Relaxed structures: P4/nmm ZrS(001) on F-43m ZnS(100)

9 cells of ZrS(001) on 8 of ZnS(100), with [010] along [001]; the film is strained by −0.3% and −0.3% in the plane and +0.6% along its normal. The learned potential PET-MAD placed the film on the substrate, for up to three pairs of terminations. DFT then relaxed up to 6 Å on each side of the interface, with the rest of the substrate held and the rest of the film rigid, and the same atoms of each slab alone.

The interface (110 S, 56 Zn and 54 Zr atoms), relaxed in r2SCAN+rVV10:
220
Lattice="7.595 7.595 0 -7.595 7.595 0 0 0 48" pbc="T T F"
Zn 1.893 1.901 6.901
Zn -1.904 5.698 6.901
Zn 5.691 5.698 6.901
Zn 1.893 9.496 6.901
S -0.214 1.901 7.101
S -4.012 5.699 7.101
S 0.205 5.699 7.097
S 3.583 5.699 7.101
S -3.593 9.496 7.097
S -0.214 9.496 7.101
S 4.002 9.496 7.097
S 0.205 13.294 7.097
Zn -0.002 0.001 8.488
Zn -3.799 3.799 8.488
Zn -0.002 3.801 8.487
Zn 3.796 3.799 8.488
Zn -3.8 7.598 8.487
Zn -0.002 7.596 8.488
Zn 3.795 7.598 8.487
Zn -0.002 11.396 8.487
S -1.901 3.815 9.839
S 1.896 3.783 9.838
S -5.698 7.613 9.839
S -1.901 7.58 9.838
S 1.897 7.613 9.839
S 5.694 7.58 9.838
S -1.901 11.41 9.839
S 1.896 11.378 9.838
Zn -1.898 1.899 11.178
Zn 1.899 1.901 11.199
Zn -5.696 5.696 11.178
Zn -1.898 5.698 11.199
Zn 1.899 5.696 11.178
Zn 5.697 5.698 11.199
Zn -1.898 9.494 11.178
Zn 1.899 9.496 11.199
S 0 1.899 12.521
S -3.797 5.696 12.521
S 0 5.696 12.521
S 3.798 5.696 12.521
S -3.798 9.494 12.521
S 0 9.494 12.521
S 3.798 9.494 12.521
S 0 13.291 12.521
Zn 0 0 13.864
Zn -3.798 3.798 13.864
Zn 0 3.798 13.864
Zn 3.798 3.798 13.864
Zn -3.798 7.595 13.864
Zn 0 7.595 13.864
Zn 3.798 7.595 13.864
Zn 0 11.393 13.864
S -1.899 3.797 15.207
S 1.899 3.797 15.207
S -5.696 7.595 15.207
S -1.899 7.595 15.207
S 1.899 7.595 15.207
S 5.696 7.595 15.207
S -1.899 11.393 15.207
S 1.899 11.393 15.207
Zn -1.899 1.899 16.549
Zn 1.899 1.899 16.549
Zn -5.696 5.696 16.549
Zn -1.899 5.696 16.549
Zn 1.899 5.696 16.549
Zn 5.696 5.696 16.549
Zn -1.899 9.494 16.549
Zn 1.899 9.494 16.549
S 0 1.899 17.892
S -3.797 5.696 17.892
S 0 5.696 17.892
S 3.798 5.696 17.892
S -3.798 9.494 17.892
S 0 9.494 17.892
S 3.798 9.494 17.892
S 0 13.291 17.892
Zn 0.002 3.803 19.226
Zn -7.592 7.595 19.211
Zn -3.727 7.597 19.23
Zn 3.729 7.596 19.229
Zn -3.786 11.391 19.246
Zn 0.001 11.383 19.234
Zn 3.788 11.391 19.245
Zn -0.001 7.598 19.276
S -5.66 7.584 20.488
S 5.663 7.584 20.484
S -1.889 3.836 20.57
S 1.891 3.834 20.571
S -1.881 11.336 20.59
S 1.884 11.338 20.59
S -1.885 7.612 20.669
S 1.885 7.612 20.663
Zn -5.696 5.697 21.834
Zn 5.699 5.698 21.831
Zn -5.681 9.473 21.82
Zn 5.685 9.472 21.814
Zn -1.932 5.695 22.007
Zn 1.936 5.698 22.003
Zn -1.921 9.505 22.072
Zn 1.927 9.503 22.066
S 0 1.597 23.14
S 0 13.606 23.162
S -3.884 5.482 23.288
S 3.885 5.487 23.281
S -3.908 9.662 23.323
S 3.913 9.661 23.312
S 0.004 5.799 23.419
S 0.006 9.436 23.517
Zn 0.001 3.672 23.607
Zn -4.116 7.566 23.879
Zn 4.134 7.567 23.879
Zn 0.006 11.572 23.859
S -5.014 7.445 26.201
S 5.073 7.445 26.187
S -2.481 4.904 26.346
S 0.035 12.47 26.342
S 0.034 2.393 26.379
S 2.547 4.905 26.351
S 0.034 7.424 26.372
S -2.488 9.972 26.367
S 2.553 9.97 26.371
Zr 0.032 4.949 26.917
Zr 0.031 9.9 26.876
Zr -5.004 9.969 26.921
Zr 5.072 9.966 26.924
Zr -2.532 12.52 26.919
Zr 2.6 12.517 26.916
Zr 0.027 15.023 26.872
Zr -2.475 7.433 26.985
Zr 2.541 7.433 26.987
Zr -5.027 7.431 28.947
Zr 5.094 7.431 28.945
Zr 0.034 2.368 28.989
Zr -2.507 4.889 29.002
Zr 2.573 4.889 29.004
Zr 0.034 7.437 29.018
Zr -2.508 9.961 29.004
Zr 2.575 9.962 29.006
Zr 0.034 12.494 28.965
S 0.033 4.894 29.505
S -2.502 7.428 29.548
S 2.569 7.428 29.55
S -5.038 9.958 29.51
S 0.033 9.972 29.482
S 5.105 9.958 29.512
S -2.489 12.495 29.504
S 2.556 12.495 29.503
S 0.033 15.025 29.474
S 0.035 2.368 31.803
S -2.497 4.9 31.803
S 2.567 4.9 31.803
S -5.028 7.432 31.803
S 0.035 7.432 31.803
S 5.098 7.432 31.803
S -2.497 9.963 31.803
S 2.567 9.963 31.803
S 0.035 12.495 31.803
Zr 0.036 4.901 32.44
Zr -2.496 7.433 32.44
Zr 2.567 7.433 32.44
Zr -5.028 9.965 32.44
Zr 0.036 9.965 32.44
Zr 5.099 9.965 32.44
Zr -2.496 12.496 32.44
Zr 2.567 12.496 32.44
Zr 0.036 15.028 32.44
Zr 0.035 2.368 34.501
Zr -2.497 4.9 34.501
Zr 2.566 4.9 34.501
Zr -5.029 7.432 34.501
Zr 0.035 7.431 34.501
Zr 5.098 7.431 34.501
Zr -2.497 9.963 34.501
Zr 2.566 9.963 34.501
Zr 0.035 12.495 34.501
S 0.034 4.898 35.138
S -2.498 7.43 35.138
S 2.566 7.43 35.138
S -5.029 9.962 35.138
S 0.034 9.962 35.138
S 5.098 9.962 35.138
S -2.497 12.493 35.138
S 2.566 12.493 35.138
S 0.034 15.025 35.138
S 0.034 2.358 37.461
S -2.498 4.89 37.461
S 2.566 4.89 37.461
S -5.029 7.421 37.461
S 0.034 7.421 37.461
S 5.097 7.422 37.461
S -2.498 9.953 37.461
S 2.566 9.953 37.461
S 0.034 12.485 37.461
Zr 0.034 4.89 38.182
Zr -2.498 7.422 38.182
Zr 2.565 7.422 38.182
Zr -5.03 9.953 38.182
Zr 0.034 9.953 38.182
Zr 5.097 9.953 38.182
Zr -2.498 12.485 38.182
Zr 2.565 12.485 38.182
Zr 0.034 15.017 38.182
Zr 0.026 2.359 40.121
Zr -2.505 4.89 40.121
Zr 2.558 4.89 40.121
Zr -5.037 7.422 40.121
Zr 0.026 7.422 40.121
Zr 5.09 7.422 40.121
Zr -2.505 9.954 40.121
Zr 2.558 9.954 40.121
Zr 0.026 12.485 40.121
S 0.025 4.889 40.853
S -2.506 7.42 40.853
S 2.557 7.42 40.853
S -5.038 9.952 40.853
S 0.025 9.952 40.853
S 5.089 9.952 40.853
S -2.506 12.484 40.853
S 2.557 12.484 40.853
S 0.025 15.015 40.853

The strained slab of P4/nmm ZrS(001) alone (54 S and 54 Zr atoms), relaxed in r2SCAN+rVV10:
108
Lattice="7.595 7.595 0 -7.595 7.595 0 0 0 28" pbc="T T F"
S 0.042 2.366 6.692
S -2.489 4.898 6.692
S 2.574 4.898 6.692
S -5.021 7.429 6.692
S 0.042 7.429 6.692
S 5.106 7.43 6.692
S -2.489 9.961 6.692
S 2.574 9.961 6.692
S 0.042 12.493 6.692
Zr 0.042 4.898 7.447
Zr -2.49 7.43 7.447
Zr 2.573 7.43 7.447
Zr -5.021 9.961 7.447
Zr 0.042 9.961 7.447
Zr 5.105 9.961 7.447
Zr -2.49 12.493 7.447
Zr 2.573 12.493 7.447
Zr 0.041 15.024 7.447
Zr 0.045 2.364 9.427
Zr -2.487 4.896 9.427
Zr 2.577 4.896 9.427
Zr -5.018 7.427 9.427
Zr 0.045 7.427 9.427
Zr 5.109 7.427 9.427
Zr -2.487 9.959 9.427
Zr 2.576 9.959 9.427
Zr 0.045 12.491 9.427
S 0.045 4.896 10.079
S -2.487 7.428 10.079
S 2.576 7.428 10.078
S -5.019 9.959 10.079
S 0.045 9.959 10.078
S 5.108 9.959 10.078
S -2.487 12.491 10.079
S 2.576 12.491 10.079
S 0.045 15.023 10.079
S 0.042 2.363 12.336
S -2.49 4.894 12.336
S 2.574 4.894 12.336
S -5.021 7.426 12.336
S 0.042 7.426 12.336
S 5.106 7.426 12.336
S -2.49 9.958 12.336
S 2.574 9.958 12.336
S 0.042 12.489 12.336
Zr 0.043 4.896 12.973
Zr -2.489 7.427 12.973
Zr 2.575 7.427 12.973
Zr -5.021 9.959 12.973
Zr 0.043 9.959 12.973
Zr 5.106 9.959 12.973
Zr -2.489 12.491 12.973
Zr 2.575 12.491 12.973
Zr 0.043 15.022 12.973
Zr 0.042 2.362 15.033
Zr -2.49 4.894 15.033
Zr 2.573 4.894 15.033
Zr -5.022 7.426 15.033
Zr 0.042 7.426 15.033
Zr 5.105 7.426 15.033
Zr -2.49 9.957 15.033
Zr 2.573 9.957 15.033
Zr 0.042 12.489 15.033
S 0.041 4.893 15.67
S -2.49 7.424 15.67
S 2.573 7.424 15.67
S -5.022 9.956 15.67
S 0.041 9.956 15.67
S 5.105 9.956 15.67
S -2.49 12.488 15.67
S 2.573 12.488 15.67
S 0.041 15.019 15.67
S 0.041 2.353 17.994
S -2.49 4.884 17.994
S 2.573 4.884 17.994
S -5.022 7.416 17.994
S 0.041 7.416 17.994
S 5.105 7.416 17.994
S -2.49 9.947 17.994
S 2.573 9.947 17.994
S 0.041 12.479 17.994
Zr 0.041 4.885 18.714
Zr -2.491 7.416 18.714
Zr 2.572 7.416 18.714
Zr -5.022 9.948 18.714
Zr 0.041 9.948 18.714
Zr 5.104 9.948 18.714
Zr -2.491 12.479 18.714
Zr 2.572 12.479 18.714
Zr 0.041 15.011 18.714
Zr 0.033 2.353 20.654
Zr -2.498 4.885 20.654
Zr 2.565 4.885 20.654
Zr -5.03 7.417 20.654
Zr 0.033 7.417 20.654
Zr 5.097 7.417 20.654
Zr -2.498 9.948 20.654
Zr 2.565 9.948 20.654
Zr 0.033 12.48 20.654
S 0.032 4.883 21.385
S -2.499 7.415 21.385
S 2.564 7.415 21.385
S -5.031 9.946 21.385
S 0.032 9.946 21.385
S 5.096 9.946 21.385
S -2.499 12.478 21.385
S 2.564 12.478 21.385
S 0.032 15.01 21.385

The interface (110 S, 56 Zn and 54 Zr atoms), relaxed in r2SCAN+rVV10:
220
Lattice="7.595 7.595 0 -7.595 7.595 0 0 0 50.4" pbc="T T F"
S -0.005 1.899 7.145
S -3.802 5.696 7.145
S 3.793 5.696 7.145
S -0.005 9.494 7.145
Zn -0.004 0.452 8.754
Zn -0.002 3.349 8.752
Zn -3.801 4.25 8.754
Zn 3.794 4.25 8.754
Zn -3.8 7.146 8.752
Zn 3.795 7.146 8.752
Zn -0.004 8.047 8.754
Zn -0.002 10.944 8.752
S -1.901 3.8 10.016
S 1.893 3.801 10.017
S -5.699 7.598 10.016
S -1.905 7.598 10.017
S 1.896 7.598 10.016
S 5.69 7.598 10.017
S -1.902 11.396 10.016
S 1.893 11.396 10.017
Zn -1.876 5.699 11.37
Zn 1.87 5.699 11.372
Zn -5.673 9.497 11.37
Zn -1.927 9.497 11.372
Zn 1.922 9.497 11.37
Zn 5.668 9.497 11.372
Zn -1.876 13.294 11.37
Zn 1.87 13.294 11.372
S -0.003 1.899 12.698
S -3.8 5.696 12.698
S -0.003 5.697 12.727
S 3.795 5.696 12.698
S -3.8 9.494 12.727
S -0.003 9.494 12.698
S 3.795 9.494 12.727
S -0.003 13.292 12.727
Zn 0 0 14.053
Zn -3.798 3.798 14.053
Zn 0 3.798 14.053
Zn 3.798 3.798 14.053
Zn -3.798 7.595 14.053
Zn 0 7.595 14.053
Zn 3.798 7.595 14.053
Zn 0 11.393 14.053
S -1.899 3.797 15.395
S 1.899 3.797 15.395
S -5.696 7.595 15.395
S -1.899 7.595 15.395
S 1.899 7.595 15.395
S 5.696 7.595 15.395
S -1.899 11.393 15.395
S 1.899 11.393 15.395
Zn -1.899 1.899 16.738
Zn 1.899 1.899 16.738
Zn -5.696 5.696 16.738
Zn -1.899 5.696 16.738
Zn 1.899 5.696 16.738
Zn 5.696 5.696 16.738
Zn -1.899 9.494 16.738
Zn 1.899 9.494 16.738
S 0 1.899 18.081
S -3.797 5.696 18.081
S 0 5.696 18.081
S 3.798 5.696 18.081
S -3.798 9.494 18.081
S 0 9.494 18.081
S 3.798 9.494 18.081
S 0 13.291 18.081
Zn 0 0 19.423
Zn -3.798 3.798 19.423
Zn 0 3.798 19.423
Zn 3.798 3.798 19.423
Zn -3.798 7.595 19.423
Zn 0 7.595 19.423
Zn 3.798 7.595 19.423
Zn 0 11.393 19.423
S 1.899 3.797 20.729
S -1.899 7.595 20.733
S 5.696 7.595 20.733
S -1.933 3.798 20.77
S -5.696 7.499 20.789
S 1.899 7.69 20.79
S -1.865 11.392 20.77
S 1.899 11.393 20.816
Zn 1.898 5.718 22.04
Zn -5.697 9.471 22.039
Zn -1.946 5.726 22.083
Zn -1.853 9.464 22.083
Zn 5.649 9.463 22.083
Zn -1.853 13.321 22.083
Zn 1.899 9.563 22.225
Zn 1.898 13.222 22.225
S -0.035 1.928 23.314
S -0.035 5.667 23.315
S 3.831 5.667 23.315
S -3.764 9.523 23.315
S -3.76 5.658 23.632
S -0.038 9.532 23.632
S 3.835 9.532 23.632
S -0.039 13.252 23.632
Zn 0.349 7.465 24.606
Zn 3.448 7.465 24.606
Zn -7.247 7.725 24.606
Zn -4.148 7.725 24.607
Zn -2.905 3.798 24.809
Zn 0.728 3.797 24.837
Zn 3.067 3.798 24.836
Zn -0.895 11.392 24.809
S -1.149 3.791 26.148
S 1.898 6.968 26.124
S -5.698 8.223 26.124
S -2.65 11.391 26.149
S 1.896 3.795 28.289
S -0.671 1.204 28.442
S -0.671 6.386 28.44
S 4.463 6.386 28.441
S -3.132 8.8 28.441
S -3.255 3.795 28.52
S -0.548 11.39 28.52
S -5.699 6.264 28.596
S 1.896 8.921 28.597
Zr -0.701 3.795 28.788
Zr 1.896 6.347 28.84
Zr -5.699 8.838 28.84
Zr -3.102 11.39 28.788
Zr -3.168 6.301 29.108
Zr -0.635 8.885 29.109
Zr 4.427 8.885 29.109
Zr -0.635 13.895 29.109
Zr 1.896 11.391 29.212
Zr 1.896 3.795 30.916
Zr -0.63 1.246 31.076
Zr -0.63 6.343 31.075
Zr 4.421 6.344 31.075
Zr -3.174 8.841 31.075
Zr -3.169 3.795 31.153
Zr -5.7 6.332 31.195
Zr 1.895 8.853 31.196
Zr -0.635 11.389 31.153
S -0.612 3.795 31.504
S 1.896 6.297 31.522
S -5.699 8.888 31.522
S -3.192 11.39 31.504
S -3.153 6.327 31.682
S -0.65 8.857 31.683
S 4.441 8.857 31.683
S -0.65 13.922 31.683
S 1.896 11.39 31.764
S -0.636 1.264 33.948
S -3.168 3.795 33.948
S 1.895 3.795 33.948
S -5.7 6.327 33.948
S -0.636 6.327 33.948
S 4.427 6.327 33.948
S -3.168 8.858 33.948
S 1.895 8.858 33.948
S -0.636 11.39 33.948
Zr -0.636 3.796 34.585
Zr -3.167 6.328 34.585
Zr 1.896 6.328 34.585
Zr -5.699 8.86 34.585
Zr -0.636 8.86 34.585
Zr 4.428 8.86 34.585
Zr -3.167 11.391 34.585
Zr 1.896 11.391 34.585
Zr -0.636 13.923 34.585
Zr -0.637 1.263 36.646
Zr -3.168 3.795 36.646
Zr 1.895 3.795 36.646
Zr -5.7 6.327 36.646
Zr -0.637 6.327 36.646
Zr 4.427 6.327 36.646
Zr -3.168 8.858 36.646
Zr 1.895 8.858 36.646
Zr -0.637 11.39 36.646
S -0.637 3.793 37.283
S -3.169 6.325 37.283
S 1.894 6.325 37.283
S -5.7 8.857 37.283
S -0.637 8.857 37.283
S 4.426 8.857 37.283
S -3.169 11.388 37.283
S 1.894 11.388 37.283
S -0.637 13.92 37.283
S -0.637 1.253 39.606
S -3.169 3.785 39.606
S 1.894 3.785 39.606
S -5.701 6.317 39.606
S -0.637 6.317 39.606
S 4.426 6.317 39.606
S -3.169 8.848 39.606
S 1.894 8.848 39.606
S -0.637 11.38 39.606
Zr -0.638 3.785 40.327
Zr -3.169 6.317 40.327
Zr 1.894 6.317 40.327
Zr -5.701 8.849 40.327
Zr -0.638 8.849 40.327
Zr 4.426 8.849 40.327
Zr -3.169 11.38 40.327
Zr 1.894 11.38 40.327
Zr -0.638 13.912 40.327
Zr -0.645 1.254 42.267
Zr -3.177 3.786 42.267
Zr 1.887 3.786 42.267
Zr -5.708 6.317 42.267
Zr -0.645 6.317 42.267
Zr 4.418 6.317 42.267
Zr -3.177 8.849 42.267
Zr 1.887 8.849 42.267
Zr -0.645 11.381 42.267
S -0.646 3.784 42.998
S -3.178 6.316 42.998
S 1.886 6.316 42.998
S -5.709 8.847 42.998
S -0.646 8.847 42.998
S 4.417 8.847 42.998
S -3.178 11.379 42.998
S 1.886 11.379 42.998
S -0.646 13.911 42.998
